Relaxed crystal structures

Mn3InAl5 (Cmcm), relaxed in r2SCAN:
{"group": "Cmcm", "cell": {"a": 4.272, "b": 7.811, "c": 18.036}, "sites": [["Mn", "4c", 0, 0.3503, 0.25], ["Mn", "8f", 0, 0.3263, 0.5363], ["In", "4a", 0, 0, 0], ["Al", "4c", 0, 0.0245, 0.25], ["Al", "8f", 0, 0.3145, 0.6775], ["Al", "8f", 0, 0.3449, 0.1069]]}

Mn3InAl5 (P4/nmm), relaxed in r2SCAN:
{"group": "P4/nmm", "origin": 1, "cell": {"a": 3.933, "c": 35.505}, "sites": [["Mn", "2c", 0, 0.5, 0], ["Al", "4f", 0, 0, 0.0499], ["Al", "2c", 0, 0.5, 0.1044], ["Mn", "2c", 0, 0.5, 0.8944], ["Al", "4f", 0, 0, 0.1592], ["Mn", "2c", 0, 0.5, 0.2169], ["In", "2c", 0, 0.5, 0.7787], ["Al", "4f", 0, 0, 0.2808], ["Mn", "2c", 0, 0.5, 0.3304], ["Mn", "2c", 0, 0.5, 0.6705], ["Al", "4f", 0, 0, 0.3791], ["In", "2c", 0, 0.5, 0.4383], ["Mn", "2c", 0, 0.5, 0.5569], ["Al", "2b", 0, 0, 0.5]]}

Mn3InAl5 (P4/nmm), relaxed in r2SCAN:
{"group": "P4/nmm", "origin": 1, "cell": {"a": 3.868, "c": 37.227}, "sites": [["Mn", "2c", 0, 0.5, -0.0002], ["Al", "4f", 0, 0, 0.048], ["Al", "2c", 0, 0.5, 0.1009], ["Mn", "2c", 0, 0.5, 0.8991], ["Al", "4f", 0, 0, 0.1538], ["Mn", "2c", 0, 0.5, 0.2021], ["Mn", "2c", 0, 0.5, 0.7982], ["Al", "4f", 0, 0, 0.25], ["Mn", "2c", 0, 0.5, 0.3029], ["Al", "2c", 0, 0.5, 0.6969], ["Al", "4f", 0, 0, 0.3557], ["Mn", "2c", 0, 0.5, 0.5959], ["In", "2c", 0, 0.5, 0.4261], ["In", "2c", 0, 0.5, 0.5216]]}

Mn3InAl5 (Amm2), relaxed in r2SCAN:
{"group": "Amm2", "cell": {"a": 3.877, "b": 3.885, "c": 75.572}, "sites": [["Al", "2a", 0, 0, 0], ["Al", "2b", 0.5, 0, 0.5], ["Al", "2a", 0, 0, 0.052], ["Al", "2b", 0.5, 0, 0.552], ["Al", "2a", 0, 0, 0.0992], ["Al", "2b", 0.5, 0, 0.5992], ["Al", "2a", 0, 0, 0.1512], ["Al", "2b", 0.5, 0, 0.6512], ["Al", "2a", 0, 0, 0.1983], ["Al", "2b", 0.5, 0, 0.6983], ["Al", "2a", 0, 0, 0.2504], ["Al", "2b", 0.5, 0, 0.7504], ["Al", "2a", 0, 0, 0.2976], ["Al", "2b", 0.5, 0, 0.7976], ["Al", "2a", 0, 0, 0.3498], ["Al", "2b", 0.5, 0, 0.8499], ["Mn", "2b", 0.5, 0, 0.0262], ["Al", "2a", 0, 0, 0.5256], ["Al", "2b", 0.5, 0, 0.1252], ["Mn", "2a", 0, 0, 0.6252], ["Mn", "2b", 0.5, 0, 0.2244], ["Al", "2a", 0, 0, 0.7244], ["Al", "2b", 0.5, 0, 0.3238], ["Mn", "2a", 0, 0, 0.824], ["Mn", "2b", 0.5, 0, 0.0755], ["Mn", "2a", 0, 0, 0.5758], ["Mn", "2b", 0.5, 0, 0.1749], ["Mn", "2a", 0, 0, 0.6747], ["Mn", "2b", 0.5, 0, 0.2739], ["Mn", "2a", 0, 0, 0.7741], ["Mn", "2b", 0.5, 0, 0.3748], ["Mn", "2a", 0, 0, 0.8749], ["In", "2a", 0, 0, 0.403], ["In", "2b", 0.5, 0, 0.9225], ["In", "2a", 0, 0, 0.4465], ["In", "2b", 0.5, 0, 0.9695]]}

Mn3InAl5 (P4/nmm), relaxed in r2SCAN:
{"group": "P4/nmm", "origin": 1, "cell": {"a": 3.864, "c": 74.578}, "sites": [["Mn", "2c", 0, 0.5, 0], ["Al", "4f", 0, 0, 0.0241], ["Al", "2c", 0, 0.5, 0.0505], ["Mn", "2c", 0, 0.5, 0.9496], ["Al", "4f", 0, 0, 0.077], ["Mn", "2c", 0, 0.5, 0.1014], ["Mn", "2c", 0, 0.5, 0.8995], ["Al", "4f", 0, 0, 0.1252], ["Mn", "2c", 0, 0.5, 0.152], ["Al", "2c", 0, 0.5, 0.8482], ["Al", "4f", 0, 0, 0.1783], ["Mn", "2c", 0, 0.5, 0.2026], ["Mn", "2c", 0, 0.5, 0.7974], ["Al", "4f", 0, 0, 0.2267], ["Al", "2c", 0, 0.5, 0.2531], ["Mn", "2c", 0, 0.5, 0.7469], ["Al", "4f", 0, 0, 0.2796], ["Mn", "2c", 0, 0.5, 0.3038], ["Mn", "2c", 0, 0.5, 0.697], ["Al", "4f", 0, 0, 0.3276], ["Mn", "2c", 0, 0.5, 0.3541], ["Al", "2c", 0, 0.5, 0.6459], ["Al", "4f", 0, 0, 0.3804], ["Mn", "2c", 0, 0.5, 0.5953], ["In", "2c", 0, 0.5, 0.4151], ["In", "2c", 0, 0.5, 0.558], ["In", "2c", 0, 0.5, 0.4646], ["In", "2c", 0, 0.5, 0.5117]]}

Mn3InAl5 (P4/nmm), relaxed in r2SCAN:
{"group": "P4/nmm", "origin": 1, "cell": {"a": 3.876, "c": 18.696}, "sites": [["Mn", "2c", 0, 0.5, 0.0003], ["Al", "4f", 0, 0, 0.0962], ["Mn", "2c", 0, 0.5, 0.201], ["Al", "2c", 0, 0.5, 0.7985], ["Al", "4f", 0, 0, 0.3059], ["Mn", "2c", 0, 0.5, 0.5966], ["In", "2c", 0, 0.5, 0.4444]]}

Mn3GaAl5 (P4/nmm), relaxed in r2SCAN:
{"group": "P4/nmm", "origin": 1, "cell": {"a": 3.852, "c": 34.707}, "sites": [["Mn", "2c", 0, 0.5, 0.0006], ["Al", "4f", 0, 0, 0.052], ["Al", "2c", 0, 0.5, 0.1086], ["Mn", "2c", 0, 0.5, 0.89], ["Al", "4f", 0, 0, 0.1659], ["Mn", "2c", 0, 0.5, 0.2223], ["Ga", "2c", 0, 0.5, 0.7753], ["Al", "4f", 0, 0, 0.2813], ["Mn", "2c", 0, 0.5, 0.3331], ["Mn", "2c", 0, 0.5, 0.667], ["Al", "4f", 0, 0, 0.3848], ["Ga", "2c", 0, 0.5, 0.4414], ["Mn", "2c", 0, 0.5, 0.5566], ["Al", "2b", 0, 0, 0.5]]}

Mn3InAl5 (Cmcm), relaxed in r2SCAN:
{"group": "Cmcm", "cell": {"a": 3.874, "b": 75.291, "c": 3.873}, "sites": [["Mn", "4c", 0, 0.0135, 0.25], ["Mn", "4c", 0, 0.0625, 0.25], ["Mn", "4c", 0, 0.1628, 0.25], ["Mn", "4c", 0, 0.3377, 0.25], ["Mn", "4c", 0, 0.3875, 0.25], ["Mn", "4c", 0, 0.4371, 0.25], ["In", "4c", 0, 0.2383, 0.25], ["In", "4c", 0, 0.2839, 0.25], ["Al", "4c", 0, 0.1126, 0.25], ["Al", "4c", 0, 0.4879, 0.25], ["Al", "4c", 0, 0.5388, 0.25], ["Al", "4c", 0, 0.5865, 0.25], ["Al", "4c", 0, 0.6389, 0.25], ["Al", "4c", 0, 0.686, 0.25], ["Al", "4c", 0, 0.814, 0.25], ["Al", "4c", 0, 0.8611, 0.25], ["Al", "4c", 0, 0.9135, 0.25], ["Al", "4c", 0, 0.9612, 0.25]]}
